Relaxed crystal structures

NiCl2 (Pnnm), relaxed in r2SCAN+U:
{"group": "Pnnm", "cell": {"a": 5.572, "b": 5.873, "c": 3.556}, "sites": [["Ni", "2a", 0, 0, 0], ["Cl", "4g", 0.2722, 0.335, 0]]}

AgNiCl3 (R3c), relaxed in r2SCAN+U:
{"group": "R3c", "cell": {"a": 6.491, "c": 16.498}, "sites": [["Ag", "6a", 0, 0, 0.29], ["Ni", "6a", 0, 0, 0.0234], ["Cl", "18b", 0.0601, 0.3355, 0.1051]]}

CuNiCl3 (Cmc21), relaxed in r2SCAN+U:
{"group": "Cmc2_1", "cell": {"a": 3.535, "b": 18.417, "c": 5.967}, "sites": [["Cu", "4a", 0, 0.4536, 0.6444], ["Ni", "4a", 0, 0.3264, 0.0456], ["Cl", "4a", 0, 0.774, 0.2579], ["Cl", "4a", 0, 0.8828, 0.814], ["Cl", "4a", 0, 0.4336, 0.2778]]}

NiCl2 (P63mc), relaxed in r2SCAN+U:
{"group": "P6_3mc", "cell": {"a": 3.487, "c": 12.056}, "sites": [["Ni", "2b", "1/3", "2/3", 0], ["Cl", "2a", 0, 0, 0.1102], ["Cl", "2b", "1/3", "2/3", 0.3898]]}

LiNiCl3 (R3c), relaxed in r2SCAN:
{"group": "R3c", "cell": {"a": 6.149, "c": 16.687}, "sites": [["Li", "6a", 0, 0, 0.29], ["Ni", "6a", 0, 0, -0.0195], ["Cl", "18b", 0.0317, 0.3413, 0.059]]}

NiBrCl (Pmn21), relaxed in r2SCAN:
{"group": "Pmn2_1", "cell": {"a": 3.63, "b": 6.024, "c": 5.709}, "sites": [["Ni", "2a", 0, 0.7346, 0], ["Br", "2a", 0, 0.0871, 0.2672], ["Cl", "2a", 0, 0.4227, 0.7178]]}

KNiCl3 (Imma), relaxed in r2SCAN+U:
{"group": "Imma", "cell": {"a": 6.806, "b": 9.565, "c": 6.871}, "sites": [["K", "4e", 0, 0.25, 0.5022], ["Ni", "4a", 0, 0, 0], ["Cl", "4e", 0, 0.25, 0.0494], ["Cl", "8g", 0.25, 0.9744, 0.25]]}

KNiCl3 (Imma), relaxed in r2SCANh:
{"group": "Imma", "cell": {"a": 6.784, "b": 9.542, "c": 6.844}, "sites": [["K", "4e", 0, 0.25, 0.502], ["Ni", "4a", 0, 0, 0], ["Cl", "4e", 0, 0.25, 0.0472], ["Cl", "8g", 0.25, 0.9757, 0.25]]}
